Relaxed surfaces of AlMnCaF7 (P2/m)

Miller indices refer to the conventional cell with roughly a = 7.2 Å, b = 3.6 Å, c = 6.4 Å, beta = 120.6°. A slab's termination, or an adsorbate's site, needn't be the most stable one. Unless it was free, the lattice is the bulk crystal's, which may come from another functional.

A (011) slab (8 Al, 8 Ca, 56 F and 8 Mn atoms), relaxed in r2SCAN+U with the first 30 atoms held:
80
Lattice="7.2033 0 0 -0.9424 13.3382 0 0 0 27.106" pbc="T T F"
F 5.559 6.316 11.696
F 1.486 12.986 11.696
Ca 5.638 2.437 12.042
Al 0 5.772 12.042
Mn 3.602 5.772 12.042
Ca 1.565 9.106 12.042
Mn -0.471 12.441 12.042
Al 3.13 12.441 12.042
F 1.644 5.227 12.389
F 4.775 11.897 12.389
F -0.041 1.089 12.901
F 3.089 7.758 12.901
F 6.528 4.329 12.961
F 2.455 10.998 12.961
F 4.073 0.065 13.553
F 0 6.734 13.553
F 4.748 2.47 14.145
F 0.676 9.139 14.145
F 4.114 5.71 14.205
F 0.041 12.379 14.205
F 2.429 1.571 14.717
F 5.559 8.24 14.717
Mn 0.471 1.027 15.064
Al 4.073 1.027 15.064
Ca 5.638 4.361 15.064
Al 0 7.696 15.064
Mn 3.602 7.696 15.064
Ca 1.565 11.03 15.064
F 5.717 0.482 15.41
F 1.644 7.151 15.41
F 6.721 2.449 7.667
F 0.401 5.162 7.869
F 3.548 12.162 8.266
F 1.365 10.895 8.402
F -0.182 8.574 8.702
F 4.548 9.964 8.72
Ca 5.679 0.701 8.829
F 3.962 1.953 8.817
Al -0.166 3.754 8.817
F 5.373 4.389 8.79
Al 2.98 10.666 9.006
F 1.528 3.32 9.097
Ca 1.127 6.882 9.052
Mn -0.604 10.444 9.225
Mn 3.478 3.807 9.36
F 2.4 9.08 9.735
F 6.136 12.409 9.781
F 2.943 5.839 9.896
F 6.566 2.483 10.088
F 0.067 4.973 10.396
F 3.057 11.313 10.621
F 4.797 0.467 11.087
F 0.657 7.266 11.204
F -0.011 10.47 11.261
F 4.016 3.798 11.405
F 0.057 3.001 15.701
F 3.141 9.667 15.845
F 2.473 12.871 15.902
F 6.479 6.331 16.019
F 0.073 8.824 16.485
F 4.006 1.825 16.71
F 4.711 4.315 17.018
F 1.129 0.96 17.21
F 4.198 7.728 17.325
F 0.731 11.057 17.371
Mn 0.595 2.991 17.746
Mn 3.734 9.693 17.881
F 2.545 3.479 18.009
Al 0.15 9.471 18.1
Ca 2.003 13.255 18.054
F 5.903 2.41 18.316
Al 4.239 3.045 18.289
F 0.111 4.846 18.29
Ca 5.597 6.098 18.277
F 5.786 10.173 18.386
F 3.312 11.563 18.404
F 1.765 9.242 18.704
F -0.418 7.975 18.84
F 3.672 1.637 19.237
F 4.555 4.349 19.439

A (011) slab (8 Al, 8 Ca, 56 F and 8 Mn atoms), relaxed in r2SCAN+U with the first 34 atoms held:
80
Lattice="7.2033 0 0 -0.9424 13.3382 0 0 0 26.5143" pbc="T T F"
F 5.559 4.392 11.104
F 1.486 11.062 11.104
Ca 5.638 0.513 11.451
Al 0 3.848 11.451
Mn 3.602 3.848 11.451
Ca 1.565 7.183 11.451
Mn -0.471 10.517 11.451
Al 3.13 10.517 11.451
F 1.644 3.303 11.797
F 4.775 9.973 11.797
F 3.089 5.834 12.309
F 6.219 12.503 12.309
F 6.528 2.405 12.37
F 2.455 9.074 12.37
F 0 4.81 12.961
F 3.13 11.479 12.961
F 4.748 0.546 13.553
F 4.114 3.786 13.613
F 0.676 7.215 13.553
F 0.041 10.455 13.613
F 5.559 6.316 14.125
F 1.486 12.986 14.125
Ca 5.638 2.437 14.472
Al 0 5.772 14.472
Mn 3.602 5.772 14.472
Ca 1.565 9.106 14.472
Mn -0.471 12.441 14.472
Al 3.13 12.441 14.472
F 1.644 5.227 14.819
F 4.775 11.897 14.819
F -0.041 1.089 15.331
F 3.089 7.758 15.331
F 6.528 4.329 15.391
F 2.455 10.998 15.391
F 0.296 3.535 7.47
F 3.425 10.205 7.471
F 5.394 2.253 7.735
F 1.321 8.92 7.733
F 3.849 0.018 7.929
F -0.224 6.686 7.93
F 1.348 1.37 8.002
F 4.479 8.04 8.001
Al 7.006 2.082 8.342
Al 2.934 8.751 8.341
Ca 1.33 5.263 8.351
Ca 4.461 11.932 8.352
Mn 3.407 1.847 8.567
Mn 6.538 8.517 8.566
F 2.894 3.8 9
F 6.025 10.47 9.004
F 6.479 0.511 9.117
F 2.407 7.18 9.117
F -0.032 2.822 9.906
F 3.098 9.491 9.906
F 4.106 1.908 10.516
F 0.682 5.256 10.468
F 0.033 8.576 10.515
F 3.812 11.926 10.468
F 4.098 0.129 15.914
F 0.025 6.798 15.914
F 4.696 2.474 16.399
F 0.623 9.143 16.399
F 4.124 5.632 16.558
F 0.051 12.301 16.558
F 2.416 1.561 17.183
F 5.546 8.23 17.183
Mn 0.487 0.989 17.346
Mn 3.617 7.658 17.346
Al 4.086 1.052 17.576
Al 0.013 7.721 17.576
Ca 5.54 4.184 17.742
Ca 1.467 10.853 17.742
F 5.765 0.44 17.781
F 1.692 7.11 17.781
F 0.001 2.848 17.886
F 3.132 9.517 17.886
F 6.509 6.244 18.33
F 2.436 12.913 18.33
F 4.327 2.327 18.776
F 0.254 8.996 18.776

A (001) slab (4 Al, 4 Ca, 28 F and 4 Mn atoms), relaxed in r2SCAN+U with the first 16 atoms held:
40
Lattice="7.1641 0 0 0 7.2033 0 0 0 25.7739" pbc="T T F"
Ca 1.791 4.696 11.537
Ca 5.373 4.696 11.537
F 0 5.585 12.639
F 3.582 5.585 12.639
F 1.791 3.172 13.135
F 5.373 3.172 13.135
F 0 0.702 13.704
F 3.582 0.702 13.704
Mn 0 2.659 14.35
Mn 3.582 2.659 14.35
Al 0 6.261 14.35
F 1.791 6.261 14.35
Al 3.582 6.261 14.35
F 5.373 6.261 14.35
F 0 4.617 14.995
F 3.582 4.617 14.995
F 1.791 6.453 7.191
F 5.373 6.453 7.191
F 0 4.019 7.959
F 3.582 4.019 7.96
Mn 0 6.204 8.118
Mn 3.582 6.204 8.118
F 0 1.075 8.797
F 3.582 1.076 8.796
Al 0 2.75 9.085
Al 3.582 2.75 9.085
F 1.791 2.743 9.229
F 5.373 2.743 9.229
F 1.791 5.777 9.677
F 5.373 5.777 9.677
F 0 3.473 10.708
F 3.582 3.473 10.707
F 1.791 2.193 15.588
F 5.373 2.193 15.588
F 0 6.921 16.051
F 3.582 6.921 16.051
Ca 1.791 0.728 17.207
Ca 5.373 0.728 17.207
F 0 1.133 18.324
F 3.582 1.133 18.324

A (10-1) slab (4 Al, 4 Ca, 28 F and 4 Mn atoms), relaxed in r2SCAN+U with the first 18 atoms held:
40
Lattice="6.945 0 0 0 7.1641 0 0 0 26.092" pbc="T T F"
F 3.549 1.791 11.084
F 3.549 5.373 11.084
Mn 4.833 0 11.381
Ca 1.36 1.791 11.381
Mn 4.833 3.582 11.381
Ca 1.36 5.373 11.381
F 6.117 1.791 11.677
F 6.117 5.373 11.677
F 1.731 0 12.747
F 1.731 3.582 12.747
F 4.208 0 13.345
F 4.208 3.582 13.345
Al 2.721 0 14.298
F 2.721 1.791 14.298
Al 2.721 3.582 14.298
F 2.721 5.373 14.298
F 1.234 0 15.251
F 1.234 3.582 15.251
F 0.328 0 7.005
F 0.321 3.582 7.004
Al 0.007 0 8.606
Al 0.006 3.582 8.606
F 0.123 1.791 8.833
F 0.123 5.373 8.833
F 5.408 0 9.389
F 5.408 3.582 9.389
F 1.182 0 9.996
F 1.182 3.582 9.996
F 3.682 0 15.86
F 3.669 3.582 15.859
F 6.354 1.985 16.863
F 6.354 5.179 16.863
Mn 0.34 0 17.113
Mn 0.721 3.582 17.177
Ca 4.13 1.807 17.301
Ca 4.13 5.358 17.301
F 1.828 1.73 17.651
F 1.828 5.434 17.651
F 5.269 0 18.107
F 4.34 3.582 18.512

A (21-1) slab (10 Al, 10 Ca, 70 F and 10 Mn atoms), relaxed in r2SCAN+U with the first 34 atoms held:
100
Lattice="10.1593 0 0 -0.6682 11.2705 0 0 0 27.6969" pbc="T T F"
F 1.685 4.405 11.89
F 6.431 10.04 11.89
F 8.87 4.926 12.291
F 3.457 10.561 12.291
F 6.412 1.162 12.433
F 0.998 6.797 12.433
F 8.841 0.524 12.581
F 3.427 6.159 12.581
F 5.856 5.522 12.729
F 0.442 11.157 12.729
F 3.398 1.757 12.87
F 8.143 7.393 12.87
F 0.424 2.279 13.272
F 5.169 7.914 13.272
Mn 5.024 0.599 13.848
Al 10.104 0.599 13.848
Ca 2.317 3.417 13.848
Al 4.69 6.234 13.848
Mn 9.77 6.234 13.848
Ca 7.063 9.052 13.848
F 4.211 4.554 14.425
F 8.957 10.19 14.425
F 1.237 5.076 14.827
F 5.983 10.711 14.827
F 8.938 1.312 14.968
F 3.524 6.947 14.968
F 1.208 0.674 15.116
F 5.953 6.309 15.116
F 3.637 0.036 15.264
F 8.382 5.671 15.264
F 5.924 1.907 15.405
F 0.51 7.542 15.405
F 2.95 2.429 15.807
F 7.695 8.064 15.807
F 9.199 5.636 7.29
F 5.55 10.833 7.621
F 2.906 10.895 7.589
F 5.344 1.906 8.043
F 3.734 7.216 8.043
F 9.185 1.637 8.194
F 0.44 7.503 8.371
Ca 2.267 8.86 8.452
Al 4.961 0.219 8.556
Ca 7.299 2.7 8.702
Al 9.665 6.069 8.833
Mn 4.852 5.977 9.038
Mn 0.151 0.334 9.119
F 9.095 4.374 9.425
F 6.322 4.676 9.388
F 4.053 9.836 9.478
F 0.954 10.355 9.639
F 3.847 0.901 9.812
F 8.476 6.83 9.831
F 6.378 0.566 9.957
F 0.837 5.751 10.024
F 3.327 5.296 10.207
F 8.088 10.952 10.233
F 1.052 1.647 10.457
F 5.731 7.173 10.498
F 2.603 7.695 10.636
F 8.108 2.133 10.777
Ca -0.196 3.317 11.227
Al 7.555 0.45 11.295
Al 2.138 6.071 11.277
Ca 4.491 8.86 11.34
Mn 2.607 0.43 11.358
Mn 7.335 6.075 11.395
Mn 7.442 0.768 16.339
Mn 2.046 6.394 16.302
Al 2.494 0.748 16.402
Ca 4.889 3.608 16.357
Al 7.242 6.398 16.42
Ca 9.577 9.152 16.47
F 1.272 10.336 16.92
F 6.778 4.773 17.061
F 3.65 5.296 17.199
F 8.329 10.821 17.24
F 1.292 1.517 17.463
F 6.054 7.173 17.49
F 3.671 0.632 17.74
F 8.543 6.717 17.673
F 6.202 0.297 17.885
F 0.904 5.639 17.866
F 8.427 2.113 18.058
F 5.327 2.633 18.219
F 3.058 7.793 18.309
F 0.285 8.094 18.272
Mn 9.898 0.864 18.578
Mn 4.529 6.492 18.659
Al -0.285 6.399 18.864
Ca 2.081 9.768 18.995
Al 5.088 0.979 19.141
Ca 7.114 3.608 19.245
F 8.941 4.966 19.326
F 0.195 10.831 19.503
F 5.646 5.252 19.654
F 4.036 10.563 19.654
F 3.831 1.636 20.076
F 6.475 1.574 20.108
F 0.181 6.833 20.406
